Relaxed structures: Pnma CaTiO3(010) on Cmm2 V2MoO8(010)

1 cell of CaTiO3(010) on 2 of V2MoO8(010), with [100] along [10-1]; the film is strained by +4.7% and −4.4% in the plane and +0.2% along its normal. The learned potential PET-MAD placed the film on the substrate, for up to three pairs of terminations. DFT then relaxed up to 6 Å on each side of the interface, with the rest of the substrate held and the rest of the film rigid, and the same atoms of each slab alone.

The interface (10 Ca, 6 Mo, 78 O, 10 Ti and 12 V atoms), relaxed in r2SCAN+rVV10:
116
Lattice="3.6542 3.9991 0 -3.6542 3.9991 0 0 0 60.48" pbc="T T F"
O -1.95 3.449 7.158
O 1.704 3.449 7.158
O -0.066 1.367 7.326
O -0.066 5.366 7.326
V 0.068 3.779 7.563
V 0.068 7.778 7.563
O -0.001 3.598 9.298
O -0.001 7.597 9.298
O -0.086 1.61 11.169
O -1.883 3.528 11.176
O 1.772 3.528 11.176
Mo -0.13 3.912 11.168
Mo 3.525 3.913 11.168
O -0.086 5.609 11.169
O 0 3.604 13.034
O 0 7.604 13.034
O 0 1.577 14.758
V 0 3.973 14.766
O 0 5.576 14.758
V 0 7.972 14.766
O -1.827 3.65 15.168
O 1.827 3.65 15.168
O 0 3.65 16.745
O 0 7.649 16.745
V -1.827 3.973 17.148
V 1.827 3.973 17.148
O -1.827 5.576 17.155
O 1.827 5.576 17.155
O -1.827 3.604 18.88
O 1.827 3.604 18.88
O 0 3.535 20.756
Mo -1.827 3.897 20.756
Mo 1.827 3.897 20.756
O -1.827 5.602 20.756
O 1.827 5.603 20.756
O 0 7.534 20.756
O -1.827 3.604 22.633
O 1.827 3.604 22.633
V -1.827 3.973 24.366
V 1.827 3.973 24.366
O -1.827 5.576 24.357
O 1.827 5.576 24.357
O 0 3.65 24.768
O 0 7.649 24.768
O -1.827 3.65 26.345
O 1.827 3.65 26.345
V 0 3.973 26.747
V 0 7.972 26.747
O 0 1.577 26.755
O 0 5.576 26.755
O 0 3.604 28.479
O 0 7.604 28.479
O -1.915 4.257 30.156
Mo 3.376 3.963 30.315
Mo -0.186 4.077 30.304
O 0.334 5.701 30.279
O -0.571 1.642 30.357
O 1.733 3.307 30.442
O 0.277 7.606 32.097
O -0.233 3.756 32.154
O 1.918 3.449 33.665
O -0.039 1.636 33.809
V 0.297 3.883 33.845
V -3.443 4.007 33.819
O 0.328 5.536 34.151
O -1.785 3.839 34.269
Ca -1.583 5.84 35.62
Ca -1.57 1.863 35.707
O 0.304 3.385 35.705
O 3.342 3.853 35.687
O -1.766 4.183 37.261
O 0.397 5.789 37.341
Ti 0.035 3.629 37.631
Ti 0.112 7.593 37.583
O -0.261 1.816 37.864
O 1.9 3.469 37.968
O -3.183 3.543 39.491
O -0.194 4.114 39.494
Ca 1.748 5.468 39.494
Ca -1.94 5.601 39.486
O 1.899 3.46 41.038
O -0.252 1.805 41.12
Ti 0.036 3.613 41.367
Ti 0.114 7.603 41.4
O -1.76 4.169 41.702
O 0.382 5.798 41.664
Ca -1.611 1.775 43.298
O 0.299 3.407 43.302
O 3.366 3.921 43.303
Ca -1.589 5.829 43.302
O -1.758 4.169 44.903
O 0.386 5.798 44.938
Ti 0.037 3.614 45.238
Ti 0.114 7.607 45.199
O -0.252 1.804 45.486
O 1.9 3.46 45.566
O -3.193 3.535 47.12
O -0.177 4.103 47.119
Ca 1.756 5.471 47.119
Ca -1.926 5.597 47.115
O 1.9 3.474 48.597
O -0.235 1.812 48.796
Ti 0.023 3.613 48.973
Ti 0.083 7.552 48.995
O 0.38 5.783 49.234
O -1.766 4.12 49.36
O 0.454 3.602 50.895
O 3.33 3.874 50.907
Ca -1.749 5.632 51.062
Ca 1.895 5.715 51.068
O 0.044 5.805 52.545
O 0.121 1.779 52.732
Ti 0.147 3.584 52.711
O -1.746 3.761 52.651
Ti -0.004 7.636 52.699
O 1.903 3.849 53.319

The strained slab of Pnma CaTiO3(010) alone (10 Ca, 30 O and 10 Ti atoms), relaxed in r2SCAN+rVV10:
50
Lattice="3.6542 3.9991 0 -3.6542 3.9991 0 0 0 30.72" pbc="T T F"
O 0.184 3.382 6.549
O 3.451 3.862 6.534
Ca -1.509 1.677 6.706
Ca -1.66 5.977 6.76
O -1.758 4.284 8.226
O 0.438 5.784 8.184
Ti 0.029 3.644 8.431
Ti 0.151 7.622 8.406
O -0.297 1.802 8.696
O 1.903 3.413 8.729
O -3.208 3.537 10.352
O -0.159 4.101 10.358
Ca 1.747 5.465 10.373
Ca -1.924 5.588 10.383
O 1.904 3.455 11.898
O -0.247 1.8 11.981
Ti 0.041 3.608 12.228
Ti 0.119 7.599 12.26
O 0.387 5.793 12.525
O -1.755 4.164 12.562
Ca -1.606 1.77 14.159
O 0.304 3.403 14.163
O 3.371 3.916 14.163
Ca -1.584 5.824 14.163
O -1.753 4.165 15.763
O 0.391 5.793 15.799
Ti 0.042 3.609 16.098
Ti 0.119 7.602 16.06
O -0.247 1.8 16.346
O 1.905 3.455 16.427
O -3.188 3.53 17.981
O -0.172 4.099 17.98
Ca 1.761 5.466 17.979
Ca -1.921 5.593 17.975
O 1.905 3.469 19.458
O -0.23 1.808 19.657
Ti 0.028 3.608 19.833
Ti 0.088 7.547 19.856
O 0.385 5.778 20.095
O -1.761 4.116 20.22
O 0.459 3.597 21.756
O 3.335 3.869 21.768
Ca -1.744 5.627 21.922
Ca 1.9 5.71 21.928
O 0.049 5.8 23.406
O -1.741 3.757 23.512
O 0.126 1.775 23.593
Ti 0.152 3.579 23.572
Ti 0.001 7.631 23.559
O 1.908 3.844 24.18

The interface (10 Ca, 6 Mo, 78 O, 10 Ti and 12 V atoms), relaxed in r2SCAN+rVV10:
116
Lattice="3.6542 3.9991 0 -3.6542 3.9991 0 0 0 60.48" pbc="T T F"
O -1.95 3.449 7.138
O 1.704 3.449 7.138
O -0.066 1.367 7.306
O -0.066 5.366 7.306
V 0.068 3.779 7.543
V 0.068 7.778 7.543
O -0.001 3.598 9.277
O -0.001 7.597 9.277
O -0.086 1.61 11.149
Mo -0.13 3.912 11.147
Mo 3.525 3.913 11.147
O -0.086 5.609 11.149
O -1.883 3.528 11.155
O 1.772 3.528 11.155
O 0 3.604 13.014
O 0 7.604 13.014
O 0 1.577 14.738
V 0 3.973 14.746
O 0 5.576 14.738
V 0 7.972 14.746
O -1.827 3.65 15.148
O 1.827 3.65 15.148
O 0 3.65 16.725
O 0 7.649 16.725
V -1.827 3.973 17.127
V 1.827 3.973 17.127
O -1.827 5.576 17.135
O 1.827 5.576 17.135
O -1.827 3.604 18.86
O 1.827 3.604 18.86
O 0 3.535 20.736
Mo -1.827 3.897 20.736
Mo 1.827 3.897 20.736
O -1.827 5.602 20.736
O 1.827 5.603 20.736
O 0 7.534 20.736
O -1.827 3.604 22.613
O 1.827 3.604 22.613
V -1.827 3.973 24.345
V 1.827 3.973 24.345
O -1.827 5.576 24.337
O 1.827 5.576 24.337
O 0 3.65 24.747
O 0 7.649 24.747
O -1.827 3.65 26.324
O 1.827 3.65 26.324
O 0 1.577 26.734
V 0 3.973 26.726
O 0 5.576 26.734
V 0 7.972 26.726
O 0 3.604 28.459
O 0 7.604 28.459
O 0.25 1.638 30.327
O -1.952 3.232 30.308
Mo -0.326 3.931 30.292
Mo 3.453 3.993 30.303
O 1.706 4.104 30.28
O -0.615 5.608 30.277
O 0.02 3.653 32.131
O -0.035 7.559 32.136
O 0.045 1.522 33.885
V 0.027 3.966 33.862
O -0.001 5.548 33.917
V 0.032 7.936 33.867
O -1.787 3.535 34.184
O 1.813 3.583 34.197
O 0.013 7.524 35.794
O 0.014 3.599 35.979
Ti -1.815 3.206 36.199
Ti 1.841 3.187 36.19
O -1.851 5.444 36.374
O 1.874 5.459 36.503
Ca 0.022 1.171 38.039
Ca 0.003 5.347 37.992
O 2.114 3.312 38.095
O -2.072 3.491 38.078
O 0 3.883 39.72
O 2.196 5.438 39.813
Ti -1.777 3.204 40.001
Ti 1.769 3.275 40.023
O -2.165 5.475 40.19
O 0.017 7.111 40.328
Ca -0.126 1.118 41.897
O -1.421 3.181 41.898
O 1.595 3.75 41.898
Ca -0.154 5.244 41.893
O -2.134 5.451 43.533
O 0.017 7.105 43.451
Ti -1.769 3.251 43.813
Ti 1.808 3.259 43.78
O 0.012 3.815 44.115
O 2.154 5.444 44.078
Ca 0.161 1.421 45.712
O 2.071 3.054 45.716
O -2.17 3.567 45.716
Ca 0.183 5.476 45.715
O 0.014 3.816 47.316
O 2.158 5.444 47.352
Ti -1.769 3.254 47.612
Ti 1.809 3.26 47.651
O -2.134 5.45 47.899
O 0.018 7.105 47.98
Ca -0.135 1.116 49.501
O -1.437 3.191 49.514
O 1.61 3.753 49.509
Ca -0.149 5.24 49.493
O 0.015 7.068 51.141
O -2.188 5.454 51.182
Ti 1.793 3.291 51.444
Ti -1.74 3.269 51.466
O 0.005 3.929 51.647
O 2.198 5.436 51.69
Ca 0.106 5.624 53.116
Ca 0.253 1.314 53.166
O 1.958 3.041 53.321
O -2.093 3.51 53.335

The strained slab of Pnma CaTiO3(010) alone (10 Ca, 30 O and 10 Ti atoms), relaxed in r2SCAN+rVV10:
50
Lattice="3.6542 3.9991 0 -3.6542 3.9991 0 0 0 30.72" pbc="T T F"
O 0.036 7.528 6.536
Ti 1.938 3.237 7.135
Ti -1.871 3.293 7.149
O -1.728 5.434 7.11
O 0.042 3.401 7.206
O 1.817 5.463 7.303
Ca 0.026 1.36 8.755
Ca 0.034 5.288 8.788
O 2.248 3.263 8.95
O -2.186 3.533 8.941
O 0.028 3.782 10.496
O 2.181 5.438 10.611
Ti -1.778 3.204 10.851
Ti 1.814 3.262 10.879
O -2.096 5.463 11.06
O 0.039 7.124 11.256
Ca -0.107 1.122 12.736
O -1.402 3.186 12.737
O 1.614 3.754 12.737
Ca -0.135 5.248 12.732
O 0.036 7.11 14.29
O -2.115 5.455 14.373
Ti 1.827 3.264 14.62
Ti -1.749 3.255 14.652
O 2.174 5.449 14.917
O 0.032 3.82 14.954
Ca 0.18 1.425 16.551
O 2.09 3.058 16.555
O -2.151 3.572 16.555
Ca 0.202 5.48 16.554
O 0.034 3.82 18.155
O 2.177 5.449 18.191
Ti -1.749 3.258 18.452
Ti 1.829 3.264 18.49
O -2.115 5.454 18.738
O 0.037 7.11 18.819
Ca -0.116 1.121 20.34
O 1.629 3.757 20.348
Ca -0.13 5.245 20.332
O -1.418 3.195 20.354
O -2.169 5.458 22.021
O 0.034 7.073 21.98
Ti -1.721 3.273 22.305
Ti 1.813 3.295 22.283
O 0.025 3.934 22.486
O 2.217 5.44 22.529
Ca 0.273 1.318 24.005
Ca 0.125 5.629 23.955
O 1.977 3.045 24.161
O -2.074 3.514 24.175
